Relaxed structures from a DFT study of P substituting for Si at the coincidence interface of tetragonal WSi2(110) with Ti-terminated TiN(111)

They can include metastable forms and reference structures, such as a clean host or a free molecule. Learned potentials proposed many of the starting structures, and made any amorphous part.

A slab (N27PSi47Ti36W24, net moment 4.5 μB), relaxed in r2SCAN with the first 30 atoms held:
135
Lattice="9.0291 0 0 4.4596 7.8509 0 0 0 33.88" pbc="T T F"
N 1.391 0.818 12.52
N 4.408 0.818 12.522
N 7.414 0.821 12.527
N 2.881 3.44 12.522
N 5.901 3.442 12.517
N 8.901 3.417 12.461
N 4.369 6.053 12.527
N 7.361 6.063 12.461
N 10.404 6.063 12.454
Ti 8.886 5.18 13.422
Ti 10.402 2.576 13.632
Ti 7.371 7.783 13.632
Ti 4.413 2.576 13.725
Ti 7.414 2.59 13.675
Ti 5.907 5.179 13.675
Ti 11.871 5.183 13.668
Ti 10.363 7.774 13.668
Ti 13.374 7.792 13.751
Si 8.937 2.497 15.885
Si 11.16 3.834 15.91
Si 6.61 3.855 15.916
Si 6.579 6.549 15.885
Si 11.193 6.523 15.89
Si 8.839 7.822 15.91
W 6.65 1.259 16.034
W 4.373 5.172 16.034
W 8.887 5.18 15.976
W 2.151 1.26 16.056
Si 4.372 2.553 16.194
Si 13.402 7.808 16.215
P 8.924 3.435 4.736
Ti 4.399 2.571 6.511
Ti 7.436 2.586 6.475
Ti 10.393 2.588 6.476
Ti 8.897 5.149 6.474
Ti 5.869 5.194 6.505
Ti 11.921 5.191 6.503
Ti 7.374 7.807 6.511
Ti 10.382 7.806 6.51
Ti 13.392 7.787 6.502
N 2.919 1.683 7.612
N 5.891 1.685 7.61
N 8.918 1.69 7.603
N 4.385 4.313 7.614
N 7.39 4.314 7.6
N 10.409 4.314 7.602
N 5.87 6.931 7.611
N 11.895 6.931 7.611
N 8.882 6.953 7.605
Ti 1.403 0.825 8.822
Ti 4.41 0.823 8.82
Ti 7.414 0.826 8.827
Ti 2.886 3.433 8.821
Ti 5.895 3.433 8.82
Ti 8.904 3.436 8.799
Ti 4.373 6.056 8.828
Ti 7.385 6.06 8.802
Ti 10.388 6.06 8.803
N 8.892 5.184 10.044
N 4.399 2.569 10.086
N 7.402 2.555 10.064
N 10.418 2.555 10.064
N 5.875 5.185 10.062
N 11.91 5.186 10.063
N 7.36 7.807 10.066
N 10.389 7.808 10.066
N 13.387 7.804 10.07
Ti 2.906 1.699 11.334
Ti 5.899 1.695 11.348
Ti 8.918 1.698 11.309
Ti 4.381 4.304 11.345
Ti 7.373 4.299 11.266
Ti 10.42 4.304 11.267
Ti 5.872 6.928 11.31
Ti 8.883 6.947 11.27
Ti 11.882 6.923 11.314
Si 5.532 0.598 18.247
Si 7.781 1.914 18.247
W 10.027 3.22 18.248
Si 3.245 4.527 18.247
Si 7.77 4.531 18.206
Si 5.5 5.832 18.247
Si 10.006 5.832 18.204
W 7.745 7.141 18.248
Si 1.034 0.61 18.314
Si 3.252 1.901 18.305
W 5.529 3.226 18.279
W 12.245 7.135 18.283
W 2.142 1.255 20.543
W 6.658 1.255 20.529
Si 4.399 2.569 20.544
Si 8.91 2.575 20.529
Si 6.643 3.875 20.539
Si 11.142 3.874 20.525
W 4.372 5.182 20.529
W 8.888 5.181 20.519
Si 6.633 6.488 20.529
Si 11.133 6.488 20.543
Si 8.864 7.787 20.526
Si 13.372 7.791 20.547
Si 1.02 0.602 22.818
Si 5.533 0.6 22.81
Si 3.263 1.908 22.811
Si 7.779 1.909 22.804
W 5.513 3.217 22.781
W 10.035 3.212 22.789
Si 3.247 4.527 22.81
Si 7.774 4.534 22.812
Si 5.495 5.834 22.804
Si 10.005 5.832 22.801
W 12.253 7.14 22.802
W 7.741 7.152 22.789
W 2.141 1.255 25.048
W 6.655 1.263 25.032
W 4.378 5.176 25.032
W 8.863 5.167 24.996
Si 4.386 2.562 25.073
Si 8.914 2.571 25.1
Si 6.646 3.877 25.071
Si 11.133 3.903 25.123
Si 6.631 6.495 25.1
Si 11.12 6.481 25.131
Si 8.885 7.765 25.123
Si 13.367 7.789 25.108
W 5.535 3.23 27.178
W 10.049 3.22 27.245
W 12.245 7.136 27.24
W 7.756 7.16 27.245
Si 1.041 0.614 27.346
Si 5.555 0.67 27.385
Si 3.287 1.921 27.352
Si 7.738 1.919 27.353
Si 3.318 4.512 27.385
Si 7.816 4.558 27.353
Si 5.483 5.793 27.353

A slab (N27PSi47Ti36W24, net moment 5.3 μB), relaxed in r2SCAN with the first 30 atoms held:
135
Lattice="9.0291 0 0 4.4596 7.8509 0 0 0 33.88" pbc="T T F"
N 1.391 0.818 12.52
N 4.408 0.818 12.522
N 7.414 0.821 12.527
N 2.881 3.44 12.522
N 5.901 3.442 12.517
N 8.901 3.417 12.461
N 4.369 6.053 12.527
N 7.361 6.063 12.461
N 10.404 6.063 12.454
Ti 8.886 5.18 13.422
Ti 10.402 2.576 13.632
Ti 7.371 7.783 13.632
Ti 4.413 2.576 13.725
Ti 7.414 2.59 13.675
Ti 5.907 5.179 13.675
Ti 11.871 5.183 13.668
Ti 10.363 7.774 13.668
Ti 13.374 7.792 13.751
Si 8.937 2.497 15.885
Si 11.16 3.834 15.91
Si 6.61 3.855 15.916
Si 6.579 6.549 15.885
Si 11.193 6.523 15.89
Si 8.839 7.822 15.91
W 6.65 1.259 16.034
W 4.373 5.172 16.034
W 8.887 5.18 15.976
W 2.151 1.26 16.056
Si 4.372 2.553 16.194
Si 13.402 7.808 16.215
Ti 4.402 2.57 6.504
Ti 7.403 2.568 6.503
Ti 10.422 2.564 6.503
Ti 5.883 5.18 6.503
Ti 8.898 5.187 6.504
Ti 11.906 5.184 6.503
Ti 7.371 7.808 6.503
Ti 10.382 7.803 6.503
Ti 13.393 7.803 6.501
N 2.9 1.696 7.611
N 5.909 1.693 7.611
N 8.916 1.693 7.607
N 4.384 4.313 7.612
N 7.394 4.312 7.606
N 10.406 4.31 7.604
N 5.869 6.928 7.608
N 8.88 6.931 7.604
N 11.895 6.931 7.609
Ti 1.398 0.821 8.82
Ti 4.408 0.822 8.82
Ti 7.418 0.823 8.826
Ti 2.886 3.438 8.82
Ti 5.894 3.438 8.82
Ti 8.904 3.436 8.802
Ti 4.372 6.056 8.826
Ti 7.379 6.057 8.802
Ti 10.393 6.057 8.802
N 8.891 5.183 10.043
N 4.398 2.567 10.084
N 7.403 2.555 10.064
N 10.416 2.555 10.064
N 5.872 5.187 10.064
N 11.913 5.187 10.065
N 7.36 7.807 10.064
N 10.388 7.808 10.065
N 13.386 7.799 10.071
Ti 2.906 1.699 11.334
Ti 5.899 1.695 11.348
Ti 8.918 1.697 11.312
Ti 4.381 4.303 11.348
Ti 7.373 4.299 11.268
Ti 10.421 4.304 11.27
Ti 5.874 6.928 11.312
Ti 8.883 6.947 11.27
Ti 11.88 6.923 11.316
Si 5.532 0.597 18.246
Si 7.78 1.913 18.245
Si 3.245 4.527 18.246
Si 7.77 4.53 18.206
Si 5.499 5.832 18.245
Si 10.005 5.831 18.202
Si 1.035 0.61 18.312
Si 3.251 1.9 18.305
W 5.529 3.225 18.281
W 10.026 3.22 18.251
W 7.745 7.139 18.251
W 12.244 7.134 18.284
W 2.142 1.254 20.546
W 6.656 1.254 20.532
Si 4.4 2.569 20.544
Si 8.91 2.572 20.526
Si 6.639 3.872 20.538
Si 11.141 3.871 20.524
W 4.372 5.18 20.532
W 8.886 5.18 20.526
Si 6.63 6.488 20.526
Si 11.133 6.488 20.542
Si 8.862 7.787 20.524
Si 13.373 7.791 20.543
Si 1.02 0.601 22.82
Si 5.537 0.603 22.803
Si 3.262 1.906 22.816
Si 7.778 1.906 22.806
W 5.515 3.218 22.796
W 10.028 3.216 22.796
Si 3.252 4.529 22.803
Si 7.767 4.529 22.796
Si 5.492 5.833 22.806
Si 10.002 5.829 22.8
W 7.743 7.143 22.796
W 12.258 7.142 22.796
W 6.66 1.255 25.041
W 4.373 5.183 25.041
W 2.14 1.253 25.067
Si 4.394 2.565 25.095
Si 8.911 2.571 25.096
Si 6.631 3.867 25.084
Si 11.155 3.866 25.088
W 8.899 5.188 25.054
Si 6.63 6.49 25.096
Si 11.142 6.493 25.068
Si 8.865 7.802 25.088
Si 13.372 7.791 25.113
W 5.514 3.217 27.208
W 10.015 3.269 27.214
W 7.782 7.105 27.214
W 12.21 7.114 27.218
Si 7.724 4.503 27.342
Si 1.05 0.619 27.421
Si 5.562 0.676 27.404
Si 3.208 1.875 27.413
Si 7.746 1.868 27.389
Si 3.329 4.514 27.404
Si 5.444 5.824 27.389
P 9.924 5.784 27.361

A slab (N27PSi47Ti36W24, net moment 5.3 μB), relaxed in r2SCAN with the first 30 atoms held:
135
Lattice="9.0291 0 0 4.4596 7.8509 0 0 0 33.88" pbc="T T F"
N 1.391 0.818 12.52
N 4.408 0.818 12.522
N 7.414 0.821 12.527
N 2.881 3.44 12.522
N 5.901 3.442 12.517
N 8.901 3.417 12.461
N 4.369 6.053 12.527
N 7.361 6.063 12.461
N 10.404 6.063 12.454
Ti 8.886 5.18 13.422
Ti 10.402 2.576 13.632
Ti 7.371 7.783 13.632
Ti 4.413 2.576 13.725
Ti 7.414 2.59 13.675
Ti 5.907 5.179 13.675
Ti 11.871 5.183 13.668
Ti 10.363 7.774 13.668
Ti 13.374 7.792 13.751
Si 8.937 2.497 15.885
Si 11.16 3.834 15.91
Si 6.61 3.855 15.916
Si 6.579 6.549 15.885
Si 11.193 6.523 15.89
Si 8.839 7.822 15.91
W 6.65 1.259 16.034
W 4.373 5.172 16.034
W 8.887 5.18 15.976
W 2.151 1.26 16.056
Si 4.372 2.553 16.194
Si 13.402 7.808 16.215
Ti 4.404 2.571 6.504
Ti 7.401 2.569 6.503
Ti 10.422 2.562 6.504
Ti 5.883 5.178 6.503
Ti 8.9 5.188 6.504
Ti 11.904 5.186 6.503
Ti 7.369 7.808 6.504
Ti 10.382 7.801 6.503
Ti 13.395 7.804 6.501
N 2.901 1.696 7.611
N 5.909 1.693 7.612
N 8.916 1.693 7.608
N 4.384 4.313 7.612
N 7.395 4.312 7.606
N 10.406 4.309 7.604
N 5.869 6.928 7.608
N 8.88 6.932 7.605
N 11.896 6.932 7.609
Ti 1.398 0.821 8.82
Ti 4.408 0.823 8.82
Ti 7.418 0.822 8.826
Ti 2.886 3.438 8.82
Ti 5.894 3.438 8.82
Ti 8.904 3.436 8.802
Ti 4.372 6.056 8.826
Ti 7.379 6.057 8.802
Ti 10.393 6.057 8.802
N 8.891 5.183 10.043
N 4.398 2.567 10.084
N 7.404 2.555 10.064
N 10.417 2.556 10.064
N 5.872 5.187 10.064
N 11.913 5.187 10.065
N 7.36 7.807 10.064
N 10.388 7.808 10.065
N 13.386 7.799 10.071
Ti 2.906 1.699 11.334
Ti 5.899 1.695 11.347
Ti 8.918 1.697 11.312
Ti 4.381 4.303 11.348
Ti 7.373 4.299 11.268
Ti 10.42 4.304 11.27
Ti 5.874 6.928 11.312
Ti 8.883 6.946 11.27
Ti 11.88 6.923 11.316
Si 5.533 0.598 18.245
Si 7.78 1.913 18.244
Si 3.246 4.527 18.245
Si 7.771 4.531 18.205
Si 5.499 5.832 18.244
Si 10.005 5.831 18.201
Si 1.035 0.61 18.31
Si 3.251 1.9 18.303
W 5.529 3.226 18.283
W 10.026 3.22 18.254
W 7.746 7.139 18.254
W 12.245 7.135 18.287
W 2.142 1.254 20.543
W 6.656 1.258 20.534
Si 4.404 2.571 20.542
Si 8.91 2.572 20.526
Si 6.64 3.872 20.537
Si 11.141 3.872 20.522
W 4.375 5.178 20.534
W 8.887 5.18 20.53
Si 6.631 6.489 20.526
Si 11.134 6.488 20.541
Si 8.862 7.787 20.522
Si 13.372 7.791 20.544
Si 1.022 0.602 22.819
Si 5.54 0.593 22.799
Si 3.255 1.902 22.783
Si 7.774 1.906 22.807
W 5.503 3.211 22.82
W 10.031 3.215 22.797
Si 3.245 4.536 22.799
Si 7.771 4.531 22.802
Si 5.491 5.83 22.807
Si 10.004 5.83 22.805
W 7.743 7.146 22.797
W 12.26 7.143 22.8
W 2.163 1.266 25.046
W 6.633 1.268 25.04
W 4.372 5.153 25.04
W 8.892 5.183 25.045
P 4.425 2.583 25.091
Si 8.919 2.559 25.095
Si 6.673 3.892 25.09
Si 11.13 3.886 25.099
Si 6.624 6.503 25.095
Si 11.148 6.496 25.096
Si 8.87 7.77 25.099
Si 13.38 7.795 25.098
W 5.49 3.203 27.165
W 10.029 3.213 27.219
W 7.74 7.145 27.219
W 12.261 7.144 27.214
Si 1.047 0.617 27.385
Si 5.569 0.61 27.401
Si 3.203 1.872 27.444
Si 7.727 1.89 27.391
Si 7.798 4.547 27.391
Si 3.275 4.553 27.401
Si 5.453 5.797 27.391
Si 9.97 5.81 27.391
